Relaxed structures: I4/mcm CuAl2(110) on P63/mmc Pm(0001)

4 cells of CuAl2(110) on 7 of Pm(0001), with [1-11] along [5-4-10]; the film is strained by +1.1% and −1.0% in the plane and +0.1% along its normal. The learned potential PET-MAD placed the film on the substrate, for up to three pairs of terminations. DFT then relaxed up to 6 Å on each side of the interface, with the rest of the substrate held and the rest of the film rigid, and the same atoms of each slab alone.

The interface (48 Al, 24 Cu and 28 Pm atoms), relaxed in r2SCAN+rVV10:
100
Lattice="-1.8302 9.5102 0 -7.321 -6.3401 0 0 0 35.84" pbc="T T F"
Pm -7.306 -4.234 6.828
Pm -5.476 -1.064 6.828
Pm -1.815 -1.063 6.828
Pm -7.306 2.107 6.828
Pm -3.645 2.107 6.828
Pm -5.476 5.277 6.828
Pm -1.815 5.277 6.828
Pm -5.472 -3.179 9.686
Pm -7.302 -0.009 9.686
Pm -3.641 -0.009 9.686
Pm -9.132 3.161 9.686
Pm -5.472 3.161 9.686
Pm -1.811 3.161 9.686
Pm -3.641 6.331 9.686
Pm -3.653 4.076 12.447
Pm -1.7 7.37 12.455
Pm -3.721 -2.073 12.629
Pm -7.272 4.277 12.585
Pm -7.41 -2.036 12.722
Pm -1.799 0.89 12.672
Pm -5.522 1.03 12.936
Pm -3.474 6.236 15.042
Pm -8.769 2.824 15.459
Pm -1.777 2.866 15.474
Pm -5.812 -3.226 15.553
Pm -5.237 3.504 15.693
Pm -3.636 -0.18 16.142
Pm -7.549 -0.232 16.49
Al -5.365 6.189 17.464
Al -2.758 4.942 17.721
Al -3.125 7.623 17.73
Al -1.088 0.773 17.892
Al -7.348 4.178 17.929
Al -5.786 1.819 18.035
Al -3.205 2.39 18.052
Al -5.484 -1.586 18.337
Al -7.732 -3.057 18.549
Al -8.292 1.652 19.188
Al -3.733 0.089 19.447
Al -4.819 4.589 19.452
Cu -3.315 -2.329 19.832
Cu -7.966 -0.866 19.794
Cu -5.218 -3.802 19.878
Cu -6.989 -5.437 19.965
Cu -1.446 -0.758 19.988
Cu -2.493 3.95 20.01
Cu -6.163 0.649 20.08
Cu -4.362 2.32 20.217
Al -2.876 6.359 20.694
Al -1.891 1.666 20.762
Al -6.653 3.175 20.795
Al -5.719 -1.626 20.932
Al -6.585 -4.155 22.11
Al -2.875 -1.025 22.076
Al -7.567 0.544 22.113
Al -1.088 4.207 22.095
Al -5.637 5.832 22.079
Al -1.908 8.998 22.108
Al -4.718 0.946 22.193
Al -3.902 3.781 22.17
Al -5.651 -1.556 23.456
Al -1.991 1.614 23.456
Al -6.566 3.199 23.456
Al -2.906 6.369 23.456
Cu -7.024 -5.518 24.226
Cu -5.193 -3.933 24.225
Cu -3.363 -2.348 24.226
Cu -7.939 -0.763 24.226
Cu -1.533 -0.763 24.225
Cu -6.109 0.822 24.225
Cu -4.279 2.407 24.226
Cu -2.448 3.993 24.225
Al -7.481 -3.141 24.977
Al -3.82 0.029 24.977
Al -8.396 1.614 24.977
Al -4.736 4.784 24.977
Al -4.757 -2.593 26.311
Al -6.553 -0.52 26.312
Al -1.097 0.577 26.311
Al -5.672 2.162 26.311
Al -2.892 2.65 26.312
Al -7.468 4.235 26.312
Al -2.012 5.332 26.311
Al -3.808 7.405 26.312
Al -7.484 -3.143 27.71
Al -3.823 0.027 27.71
Al -8.399 1.612 27.71
Al -4.738 4.782 27.71
Cu -7.026 -5.52 28.417
Cu -5.194 -3.935 28.417
Cu -3.366 -2.35 28.417
Cu -7.941 -0.765 28.417
Cu -1.534 -0.765 28.417
Cu -6.109 0.82 28.417
Cu -4.281 2.405 28.417
Cu -2.449 3.99 28.417
Al -5.654 -1.556 28.838
Al -1.993 1.614 28.838
Al -6.569 3.199 28.838
Al -2.908 6.369 28.838

The strained slab of I4/mcm CuAl2(110) alone (48 Al and 24 Cu atoms), relaxed in r2SCAN+rVV10:
72
Lattice="-1.8302 9.5102 0 -7.321 -6.3401 0 0 0 24" pbc="T T F"
Al -4.884 -3.702 6.518
Al -6.654 -1.609 6.518
Al -1.224 -0.531 6.518
Al -5.799 1.054 6.518
Al -2.993 1.561 6.518
Al -7.569 3.146 6.518
Al -2.139 4.224 6.518
Al -3.908 6.316 6.518
Al -7.599 -4.24 7.788
Al -3.939 -1.07 7.788
Al -8.514 0.515 7.788
Al -4.854 3.685 7.788
Cu -8.057 -1.863 8.657
Cu -6.226 -0.278 8.666
Cu -4.396 1.308 8.657
Cu -8.972 2.892 8.657
Cu -2.566 2.892 8.666
Cu -7.141 4.477 8.666
Cu -5.311 6.063 8.657
Cu -3.481 7.647 8.666
Al -5.769 -2.655 9.343
Al -2.108 0.515 9.343
Al -6.684 2.1 9.343
Al -3.024 5.27 9.343
Al -6.718 -5.26 10.767
Al -3.057 -2.09 10.767
Al -7.633 -0.505 10.767
Al -4.815 -0.052 10.766
Al -3.973 2.665 10.767
Al -1.155 3.118 10.766
Al -5.73 4.703 10.766
Al -2.07 7.873 10.766
Al -5.764 -2.657 12.088
Al -2.104 0.513 12.088
Al -6.68 2.098 12.088
Al -3.019 5.268 12.088
Cu -8.053 -1.864 12.858
Cu -6.222 -0.279 12.857
Cu -4.392 1.306 12.858
Cu -8.968 2.891 12.858
Cu -2.562 2.891 12.857
Cu -7.137 4.476 12.857
Cu -5.307 6.061 12.858
Cu -3.477 7.646 12.857
Al -7.594 -4.242 13.609
Al -3.934 -1.072 13.609
Al -8.509 0.513 13.609
Al -4.849 3.683 13.609
Al -4.871 -3.694 14.943
Al -6.666 -1.621 14.944
Al -1.21 -0.524 14.943
Al -5.786 1.061 14.943
Al -3.006 1.549 14.944
Al -7.582 3.134 14.944
Al -2.125 4.231 14.943
Al -3.921 6.304 14.944
Al -7.597 -4.244 16.342
Al -3.936 -1.074 16.342
Al -8.512 0.511 16.342
Al -4.852 3.681 16.342
Cu -8.055 -1.866 17.049
Cu -6.223 -0.281 17.049
Cu -4.394 1.304 17.049
Cu -8.97 2.889 17.049
Cu -2.563 2.889 17.049
Cu -7.138 4.474 17.049
Cu -5.31 6.059 17.049
Cu -3.478 7.644 17.049
Al -5.767 -2.657 17.47
Al -2.107 0.513 17.47
Al -6.682 2.098 17.47
Al -3.022 5.268 17.47

The interface (48 Al, 24 Cu and 28 Pm atoms), relaxed in r2SCAN+rVV10:
100
Lattice="-1.8302 9.5102 0 -7.321 -6.3401 0 0 0 35.84" pbc="T T F"
Pm -7.306 -4.234 6.819
Pm -5.476 -1.064 6.819
Pm -1.815 -1.063 6.819
Pm -7.306 2.107 6.819
Pm -3.645 2.107 6.819
Pm -5.476 5.277 6.819
Pm -1.815 5.277 6.819
Pm -5.472 -3.179 9.677
Pm -7.302 -0.009 9.677
Pm -3.641 -0.009 9.677
Pm -9.132 3.161 9.677
Pm -5.472 3.161 9.677
Pm -1.811 3.161 9.677
Pm -3.641 6.331 9.677
Pm -7.554 2.014 12.295
Pm -1.918 5.215 12.428
Pm -5.626 5.397 12.475
Pm -3.722 2.075 12.645
Pm -7.332 -4.314 12.766
Pm -1.941 -1.248 13.01
Pm -5.686 -0.964 12.976
Pm -6.554 3.488 15.046
Pm -3.441 4.46 15.338
Pm -8.43 0.706 15.507
Pm -4.054 -2.681 15.893
Pm -7.522 -2.568 16.034
Pm -0.861 0.549 16.011
Pm -4.357 0.967 16.003
Al -3.579 7.652 17.732
Al -6.372 -0.341 17.841
Al -7.36 4.566 17.77
Al -2.657 2.817 17.872
Cu -6.856 2.103 18.045
Cu -5.008 3.69 18.026
Cu -3.126 5.251 18.238
Cu -4.063 -1.07 18.433
Cu -1.324 6.812 18.4
Cu -5.878 -2.655 18.533
Cu -2.281 0.484 18.534
Cu -0.421 2.083 18.563
Al -9.079 2.847 19.132
Al -5.392 6.03 19.113
Al -4.61 1.336 19.163
Al -0.882 4.469 19.228
Al -6.364 3.398 20.329
Al -7.268 0.805 20.434
Al -3.676 3.966 20.381
Al -2.739 6.583 20.449
Al -5.482 -1.266 20.546
Al -6.3 -4.055 20.568
Al -2.688 -0.882 20.557
Al -1.882 1.906 20.569
Al -4.566 1.305 21.842
Al -5.469 6.068 21.806
Al -1.816 9.233 21.821
Al -0.895 4.469 21.874
Cu -5.923 -2.658 22.607
Cu -4.099 -1.072 22.623
Cu -2.271 0.516 22.61
Cu -6.85 2.111 22.56
Cu -0.435 2.092 22.618
Cu -5.023 3.688 22.558
Cu -3.188 5.264 22.568
Cu -1.352 6.856 22.58
Al -6.389 -0.279 23.353
Al -2.728 2.891 23.353
Al -7.304 4.476 23.353
Al -3.644 7.646 23.353
Al -7.343 -2.88 24.679
Al -4.529 -2.43 24.681
Al -3.683 0.29 24.679
Al -0.869 0.74 24.681
Al -8.258 1.875 24.679
Al -5.444 2.325 24.681
Al -4.598 5.045 24.679
Al -1.784 5.495 24.681
Al -6.398 -0.277 26.072
Al -2.737 2.893 26.072
Al -7.313 4.478 26.072
Al -3.653 7.648 26.072
Cu -5.937 -2.653 26.778
Cu -4.108 -1.068 26.779
Cu -2.277 0.517 26.778
Cu -6.852 2.102 26.778
Cu -0.447 2.103 26.779
Cu -5.023 3.687 26.779
Cu -3.192 5.272 26.778
Cu -1.362 6.858 26.779
Al -4.565 1.309 27.641
Al -0.905 4.479 27.641
Al -5.48 6.064 27.641
Al -1.82 9.234 27.641
Al -6.378 -3.996 28.914
Al -5.499 -1.314 28.915
Al -2.718 -0.826 28.914
Al -7.293 0.759 28.914
Al -1.839 1.857 28.915
Al -6.415 3.442 28.915
Al -3.633 3.929 28.914
Al -2.754 6.612 28.915

The strained slab of I4/mcm CuAl2(110) alone (48 Al and 24 Cu atoms), relaxed in r2SCAN+rVV10:
72
Lattice="-1.8302 9.5102 0 -7.321 -6.3401 0 0 0 24" pbc="T T F"
Al -6.461 -0.518 6.454
Al -2.8 2.652 6.454
Al -7.376 4.237 6.454
Al -3.715 7.407 6.454
Cu -6.003 -2.896 6.929
Cu -4.173 -1.311 6.931
Cu -2.343 0.274 6.929
Cu -6.918 1.859 6.929
Cu -0.512 1.859 6.931
Cu -5.088 3.444 6.931
Cu -3.258 5.029 6.929
Cu -1.427 6.614 6.931
Al -4.63 1.067 7.643
Al -0.97 4.237 7.643
Al -5.546 5.822 7.643
Al -1.885 8.992 7.644
Al -6.433 -4.235 9.04
Al -5.572 -1.558 9.04
Al -2.773 -1.064 9.04
Al -7.348 0.52 9.04
Al -1.913 1.613 9.04
Al -6.488 3.197 9.04
Al -3.688 3.691 9.04
Al -2.827 6.368 9.039
Al -4.63 1.067 10.386
Al -0.97 4.237 10.386
Al -5.545 5.822 10.386
Al -1.885 8.992 10.386
Cu -6.003 -2.896 11.144
Cu -4.172 -1.311 11.145
Cu -2.343 0.275 11.144
Cu -6.918 1.86 11.144
Cu -0.512 1.859 11.145
Cu -5.087 3.444 11.145
Cu -3.258 5.03 11.144
Cu -1.427 6.614 11.145
Al -6.459 -0.518 11.909
Al -2.799 2.652 11.909
Al -7.375 4.237 11.909
Al -3.714 7.407 11.909
Al -7.414 -3.119 13.235
Al -4.599 -2.669 13.237
Al -3.753 0.051 13.235
Al -0.939 0.501 13.237
Al -8.329 1.636 13.235
Al -5.515 2.086 13.237
Al -4.668 4.806 13.235
Al -1.854 5.256 13.237
Al -6.468 -0.516 14.628
Al -2.808 2.654 14.628
Al -7.383 4.239 14.628
Al -3.723 7.409 14.628
Cu -6.008 -2.893 15.334
Cu -4.178 -1.307 15.335
Cu -2.347 0.278 15.334
Cu -6.923 1.863 15.334
Cu -0.518 1.863 15.335
Cu -5.093 3.448 15.335
Cu -3.262 5.033 15.334
Cu -1.433 6.618 15.335
Al -4.635 1.069 16.197
Al -0.975 4.239 16.197
Al -5.551 5.824 16.197
Al -1.89 8.994 16.197
Al -6.449 -4.236 17.47
Al -5.57 -1.553 17.47
Al -2.788 -1.066 17.47
Al -7.364 0.519 17.47
Al -1.909 1.617 17.47
Al -6.485 3.202 17.47
Al -3.703 3.689 17.47
Al -2.824 6.372 17.47
